Relaxed structures from a DFT study of these cases:
- Ti on In's site with added H near the interface of amorphous HfO2 on amorphous In3GaZn2O8
- Ti on In's site near the interface of amorphous HfO2 on amorphous In3GaZn2O8

They can include metastable forms and reference structures, such as a clean host or a free molecule. Learned potentials proposed many of the starting structures, and made any amorphous part.

A periodic cell (Ga10Hf40In29O160TiZn20, charge +1), relaxed in HSE06:
260
Lattice="11 0 0 0 11 0 0 0 26.6804" pbc="T T T"
O 4.344 5.805 0.329
In 1.719 9.252 0.262
O 5.039 0.063 0.54
O 3.482 8.306 0.719
Ga 0.83 4.091 0.764
O 10.51 5.411 0.932
In 9.648 1.837 0.961
Zn 5.053 1.916 1.118
O 0.416 7.798 1.122
O 7.041 5.335 1.427
Zn 6.904 7.418 1.42
O 7.424 9.689 1.463
O 8.859 7.376 1.564
In 9.598 9.419 1.792
In 1.908 0.959 1.902
O 0.6 2.599 1.923
O 0.683 10.238 1.884
O 1.943 5.086 1.971
In 4.851 9.54 1.952
In 3.659 6.553 2.111
Zn 7.206 0.453 2.25
O 3.551 2.175 2.442
Zn 5.931 4.158 2.416
In 8.898 5.293 2.364
Ga 0.73 6.474 2.409
O 9.222 0.432 2.49
O 6.446 2.315 2.512
O 9.173 3.233 2.791
O 5.383 7.651 2.761
O 3.1 10.43 2.909
Zn 3.019 3.846 3.268
O 2.111 7.385 3.272
O 4.61 5.056 3.438
O 5.758 10.743 3.529
O 10.486 6.005 3.667
In 1.5 9.279 3.66
Zn 4.186 0.861 3.845
O 10.233 9.117 3.888
Zn 7.753 2.46 3.974
In 10.996 3.355 4.015
O 0.62 1.292 4.344
O 7.892 5.643 4.266
In 9.91 0.126 4.532
In 5.77 6.585 4.655
In 9.224 7.41 4.683
O 1.839 4.015 4.753
O 7.268 8.114 4.883
O 7.988 0.705 4.957
In 6.605 9.96 5.281
O 3.437 1.317 5.514
O 3.81 6.907 5.628
O 7.054 3.119 5.702
O 9.799 3.696 5.659
O 1.812 9.363 5.71
Ga 8.094 4.668 5.874
In 2.579 5.276 6.211
In 1.503 1.045 6.255
O 4.716 9.72 6.297
O 6.308 5.543 6.377
Ga 3.32 8.485 6.421
O 9.899 7.879 6.586
O 10.617 10.969 6.552
Zn 5.485 3.629 6.85
Ga 4.241 0.412 6.905
In 7.594 1.434 6.956
Zn 0.328 9.123 7.004
O 7.368 10.371 7.184
O 5.534 1.601 7.405
O 3.825 4.286 7.491
O 8.8 5.264 7.509
O 1.01 5.465 7.51
In 10.573 3.921 7.675
O 2.733 0.242 7.935
O 0.829 2.175 7.937
Ga 9.162 6.985 7.968
O 9.053 2.307 8.076
O 2.747 8.09 8.12
Zn 6.309 6.071 8.203
In 10.286 0.571 8.553
O 7.521 7.502 8.762
O 6.273 4.178 8.885
O 0.459 9.69 8.926
Zn 1.527 6.678 8.966
In 6.973 9.589 9.025
O 10.451 7.042 9.339
Zn 5.402 1.285 9.401
Zn 2.136 1.807 9.365
In 4.259 4.41 9.545
In 2.664 9.678 9.498
O 8.949 10.072 9.64
O 5.03 10.351 9.591
O 7.256 1.333 9.732
In 7.99 3.385 9.753
O 10.011 4.215 9.807
O 3.961 2.394 9.895
O 5.083 6.582 9.953
Ga 10.279 8.833 10.169
O 2.709 5.602 10.26
O 10.382 1.122 10.525
O 1.858 7.881 10.71
O 2.38 0.281 10.792
Ga 9.762 5.87 10.788
In 6.932 7.056 11.036
In 8.438 0.579 11.239
O 1.62 2.851 11.152
O 7.955 5.262 11.17
Ti 3.709 7.105 11.205
O 6.798 9.118 11.166
O 9.1 7.63 11.291
O 3.912 8.857 11.478
In 10.591 2.956 11.585
Ga 5.285 10.098 11.558
Zn 0.741 0.292 11.789
O 8.508 2.692 11.781
In 3.586 1.84 11.933
O 10.847 9.517 11.907
O 4.029 3.973 12.123
In 2.018 4.672 12.064
O 10.883 5.217 12.14
O 5.492 0.858 12.223
O 5.306 6.721 12.524
In 1.314 8.198 12.714
Zn 7.987 4.182 12.907
O 2.731 6.522 12.963
O 10.853 1.407 13.13
In 9.109 8.752 13.052
O 8.169 10.69 13.061
Ga 4.898 5.065 13.283
O 2.658 0.977 13.582
O 5.237 9.84 13.658
O 6.346 4.107 13.819
O 10.692 7.444 13.795
O 1.196 3.869 13.907
O 7.708 7.661 14.031
Zn 5.846 8.013 13.979
Hf 6.364 0.416 14.255
Hf 10.936 5.515 14.333
Zn 3.387 10.331 14.342
O 9.177 4.529 14.395
O 2.298 8.698 14.49
Zn 9.772 0.667 14.666
Hf 1.181 1.962 14.677
O 4.279 5.293 15.021
O 5.209 1.912 15.113
O 8.064 0.447 15.417
Hf 3.132 7.015 15.352
O 0.489 10.892 15.377
O 10.43 2.393 15.633
Zn 8.256 6.714 15.571
O 1.464 5.903 15.718
O 4.9 7.968 15.683
Hf 5.797 3.903 15.796
O 2.445 2.324 16.226
O 9.989 5.934 16.201
O 5.834 10.747 16.178
O 3.108 10.663 16.288
O 7.468 2.816 16.397
Hf 9.26 3.831 16.424
O 6.916 5.465 16.391
Hf 1.345 9.735 16.736
Hf 4.319 1.182 16.854
O 7.653 7.953 17.056
O 2.412 7.822 17.163
Hf 5.82 8.934 17.215
Hf 7.794 0.937 17.341
O 4.602 3.394 17.342
O 10.778 8.278 17.387
O 0.159 4.119 17.551
Hf 0.63 6.388 17.573
O 9.482 10.708 17.689
Hf 2.05 3.32 17.892
O 9.258 2.114 18.228
O 8.663 4.685 18.187
O 5.94 1.28 18.319
Hf 7.099 6.024 18.354
Hf 9.046 8.826 18.362
O 5.324 7.409 18.454
O 4.509 9.914 18.538
O 7.225 10.043 18.522
O 1.284 10.691 18.493
O 3.363 1.873 18.68
O 2.181 5.207 18.666
O 0.906 2.171 19.12
Hf 10.491 0.601 19.244
O 5.993 4.796 19.3
Hf 10.08 3.718 19.42
Hf 5.239 2.998 19.456
O 10.717 5.919 19.473
O 8.355 7.208 19.501
Hf 3.696 8.188 19.495
O 1.589 7.782 19.787
O 10.036 9.509 20.007
Hf 5.905 10.733 20.038
Hf 2.5 0.717 20.127
O 6.834 2.439 20.506
Hf 1.56 5.822 20.609
O 4.522 1.062 20.739
O 9.836 1.992 20.695
O 8.72 4.532 20.703
O 3.673 6.537 20.65
O 2.737 9.777 20.795
O 5.074 9.046 20.929
O 0.634 0.23 21.013
O 0.492 4.039 21.024
Hf 9.326 6.365 21.135
O 4.324 3.705 21.163
Hf 0.727 9.109 21.207
O 7.33 10.643 21.383
O 2.305 1.969 21.736
O 0.132 7.014 21.862
Hf 7.51 3.501 21.983
Hf 0.316 2.194 22.087
O 8.069 7.623 22.099
Hf 4.41 5.51 22.256
O 6.431 5.222 22.391
O 2.27 5.662 22.52
Hf 3.905 9.181 22.645
Hf 4.168 2.18 22.673
Hf 8.232 9.536 22.666
O 1.976 8.588 22.844
O 10.245 9.421 22.804
O 4.22 0.077 23.14
O 8.886 5.377 23.061
O 6.213 2.381 23.255
O 8.915 2.637 23.27
O 4.799 7.4 23.277
O 0.602 0.713 23.721
O 4.047 4.069 23.652
O 0.435 3.288 23.823
Hf 7.292 6.596 23.798
Hf 1.362 6.878 23.818
O 8.63 10.927 24.249
O 7.305 8.655 24.263
O 3.221 1.86 24.582
Hf 9.722 4.247 24.56
Hf 7.554 1.719 24.669
Hf 10.53 10.274 24.692
O 6.152 0.217 24.949
O 10.954 5.933 24.917
O 3.766 9.236 24.858
O 5.777 5.834 25.001
O 2.825 6.326 25.038
O 0.6 8.528 25.243
Hf 4.142 0.155 25.283
Hf 1.173 1.935 25.258
O 8.039 3.525 25.473
O 8.446 6.243 25.472
Hf 3.846 4.363 25.619
Hf 4.506 7.414 25.591
Hf 7.317 9.91 26.067
O 10.856 0.602 26.192
O 10.596 3.149 26.214
O 9.314 9.171 26.217
O 2.165 3.533 26.296
Zn 6.771 4.709 26.304
O 5.269 3.229 26.429
Hf 10.044 7.132 26.369
O 2.38 0.309 26.504
O 7.965 0.984 26.633
O 6.055 8.332 26.551

A periodic cell (Ga10Hf40In29O160TiZn20, charge +1), relaxed in HSE06:
260
Lattice="11 0 0 0 11 0 0 0 26.6804" pbc="T T T"
O 4.338 5.802 0.33
In 1.714 9.257 0.266
O 5.04 0.052 0.538
O 3.475 8.305 0.719
Ga 0.826 4.092 0.761
O 10.504 5.41 0.925
In 9.639 1.839 0.956
Zn 5.048 1.907 1.118
O 0.406 7.799 1.122
O 7.032 5.328 1.426
Zn 6.897 7.413 1.424
O 7.421 9.688 1.467
O 8.851 7.372 1.571
In 9.597 9.415 1.789
In 1.896 0.962 1.924
O 0.593 2.606 1.919
O 0.682 10.237 1.89
O 1.936 5.083 1.974
In 4.843 9.538 1.96
In 3.653 6.549 2.111
Zn 7.2 0.439 2.277
O 3.549 2.172 2.448
Zn 5.924 4.152 2.421
In 8.891 5.284 2.356
Ga 0.724 6.474 2.407
O 9.22 0.431 2.479
O 6.439 2.308 2.51
O 9.169 3.227 2.79
O 5.374 7.646 2.761
O 3.097 10.429 2.918
Zn 3.015 3.843 3.278
O 2.105 7.382 3.271
O 4.604 5.054 3.441
O 5.751 10.731 3.544
O 10.481 5.992 3.662
In 1.501 9.275 3.67
Zn 4.184 0.858 3.855
O 10.23 9.116 3.883
Zn 7.746 2.458 3.97
In 10.998 3.366 4.014
O 0.639 1.297 4.319
O 7.882 5.636 4.256
In 9.913 0.139 4.509
In 5.753 6.581 4.663
In 9.206 7.406 4.659
O 1.842 4.015 4.768
O 7.98 0.693 4.941
O 7.251 8.105 4.883
In 6.602 9.95 5.305
O 3.443 1.324 5.525
O 3.802 6.911 5.647
O 7.052 3.109 5.697
O 9.8 3.696 5.659
O 1.812 9.354 5.721
Ga 8.086 4.662 5.864
In 2.585 5.273 6.232
In 1.5 1.064 6.252
O 4.712 9.722 6.316
O 6.294 5.521 6.372
O 10.599 0.01 6.519
Ga 3.316 8.485 6.455
O 9.875 7.883 6.555
Ga 4.244 0.416 6.92
In 7.607 1.427 6.94
Zn 5.488 3.612 6.876
Zn 0.276 9.151 6.951
O 7.401 10.365 7.198
O 5.55 1.591 7.418
O 3.831 4.296 7.528
O 8.777 5.274 7.495
O 1.027 5.461 7.537
In 10.569 3.934 7.675
O 2.735 0.263 7.942
O 0.83 2.191 7.931
Ga 9.141 7.005 7.95
O 9.052 2.3 8.077
Zn 6.377 6.025 8.202
O 2.769 8.081 8.166
In 10.28 0.562 8.558
O 7.513 7.517 8.768
O 0.454 9.751 8.833
O 6.295 4.131 8.883
Zn 1.491 6.721 8.979
In 7.033 9.644 9.074
O 10.409 6.994 9.29
Zn 5.426 1.296 9.425
Zn 2.143 1.819 9.35
In 2.596 9.691 9.489
In 4.271 4.43 9.57
O 5.04 10.366 9.604
O 7.29 1.252 9.746
O 9.027 10.024 9.721
In 8.005 3.341 9.756
O 10.023 4.201 9.801
O 3.971 2.411 9.89
O 5.18 6.487 9.991
Ga 10.489 8.793 10.237
O 2.737 5.754 10.309
O 10.432 1.147 10.524
O 1.327 8.09 10.67
O 2.377 0.295 10.802
Ga 9.796 5.87 10.771
In 7.044 7.069 11.005
O 1.653 2.904 11.149
O 7.993 5.256 11.176
O 6.747 9.088 11.187
In 8.518 0.549 11.261
Ti 3.885 7.012 11.279
O 9.182 7.631 11.324
O 3.806 8.774 11.329
Ga 5.218 10.077 11.532
In 10.607 2.979 11.568
Zn 0.763 0.331 11.85
O 8.514 2.681 11.77
In 3.57 1.864 11.922
O 4.049 4.037 12.079
In 2.021 4.718 12.083
O 10.894 5.206 12.147
O 10.778 9.653 12.086
O 5.434 0.852 12.221
O 5.359 6.715 12.546
In 1.279 8.233 12.733
Zn 8.011 4.17 12.906
O 2.748 6.579 12.944
O 10.831 1.481 13.147
In 9.108 8.776 13.077
O 8.083 10.7 13.068
Ga 4.935 5.046 13.302
O 2.624 0.994 13.57
O 5.16 9.819 13.59
O 6.367 4.082 13.827
O 10.692 7.431 13.828
O 1.234 3.902 13.928
Zn 5.864 8.047 13.993
O 7.713 7.688 14.055
Hf 6.335 0.401 14.224
Zn 3.351 10.35 14.342
O 9.17 4.548 14.41
Hf 10.936 5.521 14.355
O 2.274 8.707 14.518
Zn 9.759 0.707 14.681
Hf 1.174 1.996 14.688
O 4.281 5.3 15.013
O 5.211 1.917 15.115
O 8.04 0.483 15.413
Hf 3.132 7.03 15.368
O 0.474 10.921 15.383
Zn 8.264 6.716 15.578
O 10.432 2.423 15.651
O 1.47 5.917 15.742
O 4.904 7.968 15.68
Hf 5.803 3.9 15.81
O 5.797 10.713 16.128
O 2.449 2.338 16.232
O 9.991 5.939 16.224
O 3.087 10.678 16.284
O 7.466 2.833 16.421
Hf 9.255 3.852 16.442
O 6.918 5.47 16.396
Hf 1.328 9.746 16.728
Hf 4.313 1.182 16.847
O 7.652 7.953 17.061
O 2.434 7.836 17.189
Hf 5.82 8.937 17.216
Hf 7.799 0.951 17.342
O 4.601 3.401 17.346
O 10.78 8.285 17.387
O 0.16 4.127 17.568
Hf 0.635 6.396 17.597
O 9.482 10.712 17.684
Hf 2.05 3.325 17.902
O 9.26 2.118 18.233
O 8.658 4.691 18.205
O 5.936 1.276 18.299
Hf 7.093 6.031 18.36
O 5.316 7.406 18.448
Hf 9.044 8.83 18.36
O 4.505 9.916 18.529
O 7.221 10.05 18.511
O 1.279 10.695 18.49
O 3.363 1.872 18.678
O 2.184 5.211 18.678
O 0.908 2.17 19.125
Hf 10.489 0.602 19.246
O 5.99 4.798 19.305
Hf 10.08 3.719 19.431
Hf 5.237 2.997 19.453
O 10.71 5.917 19.485
O 8.352 7.214 19.505
Hf 3.675 8.184 19.472
O 1.568 7.774 19.777
O 10.031 9.514 20.005
Hf 5.9 10.728 20.035
Hf 2.498 0.714 20.122
O 6.835 2.435 20.496
Hf 1.554 5.821 20.62
O 4.521 1.06 20.733
O 9.836 1.99 20.699
O 8.72 4.531 20.715
O 3.662 6.551 20.655
O 2.73 9.768 20.781
O 5.069 9.048 20.918
O 0.634 0.226 21.013
O 0.494 4.036 21.03
Hf 9.319 6.367 21.143
O 4.32 3.704 21.159
Hf 0.721 9.108 21.206
O 7.328 10.641 21.376
O 2.304 1.965 21.733
O 0.127 7.014 21.867
Hf 7.501 3.498 21.98
Hf 0.317 2.189 22.09
O 8.059 7.625 22.101
Hf 4.407 5.51 22.252
O 6.427 5.221 22.39
O 2.268 5.664 22.526
Hf 3.905 9.175 22.636
Hf 4.163 2.176 22.672
Hf 8.225 9.538 22.667
O 1.974 8.588 22.839
O 10.239 9.42 22.802
O 4.214 0.071 23.135
O 8.879 5.383 23.067
O 6.207 2.377 23.249
O 8.907 2.639 23.268
O 4.802 7.398 23.274
O 4.043 4.067 23.649
O 0.599 0.71 23.722
O 0.431 3.284 23.823
Hf 7.282 6.598 23.801
Hf 1.358 6.882 23.823
O 8.626 10.93 24.245
O 7.297 8.659 24.264
O 3.217 1.856 24.579
Hf 9.718 4.244 24.557
Hf 7.549 1.718 24.668
Hf 10.524 10.273 24.693
O 6.145 0.217 24.946
O 10.947 5.934 24.915
O 3.763 9.232 24.854
O 5.767 5.829 25.001
O 2.82 6.327 25.04
O 0.597 8.53 25.244
Hf 4.136 0.15 25.282
Hf 1.171 1.93 25.263
O 8.034 3.525 25.473
O 8.435 6.248 25.476
Hf 3.845 4.361 25.617
Hf 4.501 7.414 25.595
Hf 7.307 9.912 26.072
O 10.853 0.598 26.193
O 10.591 3.146 26.211
O 9.306 9.17 26.217
O 2.16 3.535 26.291
Zn 6.764 4.704 26.303
O 5.262 3.222 26.426
Hf 10.035 7.131 26.367
O 2.378 0.313 26.509
O 7.962 0.983 26.625
O 6.052 8.327 26.553

A periodic cell (Ga10Hf40In29O160TiZn20, net moment 1 μB), relaxed in HSE06:
260
Lattice="11 0 0 0 11 0 0 0 26.6804" pbc="T T T"
O 4.341 5.79 0.324
In 1.718 9.246 0.26
O 5.044 0.039 0.527
O 3.479 8.295 0.712
Ga 0.832 4.082 0.754
O 10.508 5.4 0.919
In 9.64 1.831 0.955
Zn 5.069 1.893 1.114
O 0.409 7.79 1.113
O 7.037 5.315 1.426
Zn 6.901 7.401 1.42
O 7.424 9.684 1.466
O 8.854 7.363 1.559
In 9.604 9.405 1.788
In 1.906 0.95 1.921
O 0.603 2.593 1.912
O 0.691 10.225 1.883
O 1.941 5.075 1.963
In 4.852 9.529 1.955
In 3.66 6.538 2.106
Zn 7.214 0.424 2.31
O 3.561 2.16 2.44
Zn 5.939 4.142 2.438
In 8.899 5.279 2.358
Ga 0.731 6.467 2.401
O 9.232 0.42 2.48
O 6.452 2.297 2.514
O 9.178 3.218 2.774
O 5.378 7.636 2.753
O 3.106 10.417 2.911
Zn 3.025 3.831 3.271
O 2.112 7.376 3.259
O 4.609 5.048 3.438
O 5.757 10.717 3.546
O 10.486 5.996 3.655
In 1.508 9.268 3.673
Zn 4.191 0.846 3.856
O 10.238 9.108 3.877
Zn 7.766 2.463 3.981
In 0.008 3.342 4.01
O 0.651 1.275 4.314
O 7.888 5.63 4.251
In 9.921 0.125 4.522
In 5.759 6.585 4.665
In 9.217 7.4 4.671
O 1.847 4.013 4.751
O 7.988 0.693 4.94
O 7.263 8.111 4.854
In 6.611 9.946 5.317
O 3.45 1.305 5.522
O 9.799 3.673 5.639
O 3.808 6.912 5.644
O 7.056 3.112 5.698
O 1.817 9.341 5.719
Ga 8.087 4.665 5.871
In 2.594 5.265 6.226
In 1.511 1.048 6.259
O 4.72 9.71 6.313
O 6.316 5.546 6.375
Ga 3.319 8.479 6.47
O 10.614 10.996 6.524
O 9.882 7.891 6.558
Ga 4.249 0.402 6.928
Zn 5.509 3.611 6.905
In 7.611 1.427 6.954
Zn 0.3 9.136 6.979
O 7.415 10.363 7.198
O 5.554 1.578 7.408
O 3.839 4.291 7.509
O 8.821 5.273 7.471
O 1.027 5.47 7.512
In 10.58 3.936 7.666
O 2.734 0.248 7.934
O 0.843 2.197 7.921
Ga 9.138 7.006 7.951
O 9.071 2.299 8.068
Zn 6.275 6.079 8.202
O 2.754 8.092 8.173
In 10.29 0.56 8.563
O 7.519 7.53 8.74
O 6.308 4.109 8.841
O 0.463 9.752 8.852
Zn 1.507 6.69 8.999
In 7.037 9.638 9.079
O 10.414 6.998 9.287
Zn 5.424 1.31 9.426
Zn 2.144 1.849 9.353
In 2.611 9.699 9.527
In 4.274 4.465 9.569
O 5.041 10.373 9.579
O 7.292 1.268 9.725
In 8.011 3.363 9.744
O 9.03 10.032 9.723
O 10.032 4.212 9.792
O 3.977 2.436 9.885
O 5.191 6.462 9.89
Ga 10.495 8.785 10.244
O 2.699 5.697 10.301
O 10.428 1.167 10.519
O 1.336 8.065 10.688
O 2.349 0.357 10.768
Ga 9.791 5.883 10.772
In 6.98 7.041 10.975
In 8.514 0.569 11.243
O 1.654 2.921 11.173
O 7.998 5.255 11.161
O 6.712 9.076 11.177
Ti 3.811 7.116 11.266
O 9.162 7.64 11.312
O 3.7 8.951 11.457
Ga 5.194 10.087 11.526
In 10.612 3 11.565
Zn 0.758 0.348 11.839
O 8.518 2.692 11.764
In 3.565 1.888 11.919
O 4.045 4.039 12.109
In 2.029 4.754 12.088
O 10.785 9.661 12.083
O 5.426 0.853 12.213
O 10.877 5.212 12.156
O 5.401 6.727 12.535
In 1.294 8.268 12.761
Zn 8.034 4.19 12.895
O 8.073 10.708 13.037
O 10.836 1.494 13.148
O 2.663 6.593 13.098
In 9.099 8.781 13.058
Ga 4.965 5.077 13.275
O 2.629 0.997 13.569
O 5.193 9.838 13.65
O 6.386 4.085 13.805
O 10.685 7.453 13.84
O 1.237 3.918 13.937
Zn 5.865 8.034 13.972
O 7.725 7.745 14.106
Hf 6.357 0.402 14.207
Zn 3.37 10.355 14.333
O 9.18 4.577 14.412
Hf 10.955 5.546 14.357
O 2.234 8.752 14.603
Zn 9.782 0.721 14.68
Hf 1.19 2.016 14.677
O 4.311 5.296 15.006
O 5.216 1.918 15.098
Hf 3.13 7 15.326
O 8.069 0.461 15.394
O 0.49 10.945 15.391
Zn 8.289 6.717 15.573
O 10.443 2.439 15.65
O 4.89 7.97 15.668
Hf 5.819 3.896 15.778
O 1.48 5.911 15.784
O 2.462 2.362 16.228
O 10.005 5.941 16.241
O 5.853 10.75 16.171
O 3.117 10.701 16.286
O 7.48 2.813 16.399
Hf 9.256 3.857 16.434
O 6.947 5.452 16.386
Hf 1.365 9.737 16.683
Hf 4.339 1.202 16.841
O 7.644 7.937 17.068
O 2.463 7.827 17.227
Hf 5.814 8.93 17.197
Hf 7.789 0.925 17.319
O 4.65 3.391 17.34
O 10.79 8.288 17.38
O 0.15 4.117 17.586
Hf 0.649 6.412 17.617
O 9.473 10.694 17.674
Hf 2.031 3.318 17.902
O 9.256 2.093 18.235
O 8.646 4.667 18.213
O 5.944 1.271 18.317
Hf 7.088 6.024 18.349
Hf 9.044 8.816 18.347
O 5.312 7.394 18.432
O 4.501 9.899 18.524
O 7.221 10.029 18.517
O 1.288 10.679 18.474
O 3.367 1.885 18.676
O 2.187 5.193 18.695
O 0.906 2.147 19.121
Hf 10.492 0.58 19.227
O 5.985 4.806 19.319
Hf 5.244 2.996 19.445
Hf 10.065 3.694 19.427
Hf 3.644 8.16 19.416
O 10.701 5.896 19.495
O 8.352 7.197 19.5
O 1.535 7.745 19.759
O 10.026 9.499 19.998
Hf 5.898 10.704 20.025
Hf 2.501 0.692 20.095
O 6.832 2.444 20.507
Hf 1.543 5.799 20.624
O 4.521 1.044 20.725
O 9.839 1.961 20.697
O 8.725 4.513 20.726
O 3.644 6.558 20.654
O 2.725 9.738 20.754
O 5.069 9.032 20.905
O 0.64 0.204 21.001
O 0.495 4.011 21.027
Hf 9.315 6.353 21.135
O 4.311 3.695 21.152
Hf 0.716 9.091 21.192
O 7.321 10.636 21.38
O 2.307 1.94 21.718
O 0.119 6.996 21.874
Hf 7.495 3.497 21.99
Hf 0.323 2.165 22.075
O 8.057 7.616 22.099
Hf 4.4 5.499 22.235
O 6.419 5.217 22.388
O 2.264 5.647 22.528
Hf 3.907 9.155 22.606
Hf 4.161 2.159 22.655
Hf 8.221 9.529 22.662
O 1.972 8.574 22.825
O 10.236 9.412 22.796
O 4.214 0.05 23.122
O 8.869 5.37 23.071
O 6.201 2.368 23.254
O 8.902 2.627 23.271
O 4.801 7.383 23.27
O 4.043 4.057 23.64
O 0.603 0.693 23.717
O 0.428 3.264 23.814
Hf 7.277 6.592 23.798
Hf 1.357 6.875 23.817
O 8.626 10.921 24.241
O 7.294 8.652 24.262
Hf 9.721 4.228 24.55
O 3.215 1.838 24.563
Hf 7.547 1.709 24.666
Hf 10.522 10.262 24.686
O 3.759 9.218 24.846
O 6.145 0.205 24.939
O 10.944 5.922 24.908
O 5.767 5.817 25.001
O 2.819 6.319 25.038
O 0.597 8.52 25.237
Hf 4.136 0.134 25.268
Hf 1.173 1.917 25.255
O 8.038 3.517 25.474
O 8.429 6.249 25.475
Hf 3.852 4.351 25.607
Hf 4.5 7.406 25.588
Hf 7.307 9.907 26.073
O 10.854 0.588 26.186
O 10.596 3.135 26.207
O 9.307 9.163 26.213
O 2.164 3.525 26.279
Zn 6.765 4.695 26.304
O 5.267 3.205 26.413
Hf 10.034 7.121 26.362
O 2.381 0.303 26.501
O 7.964 0.975 26.619
O 6.053 8.317 26.551
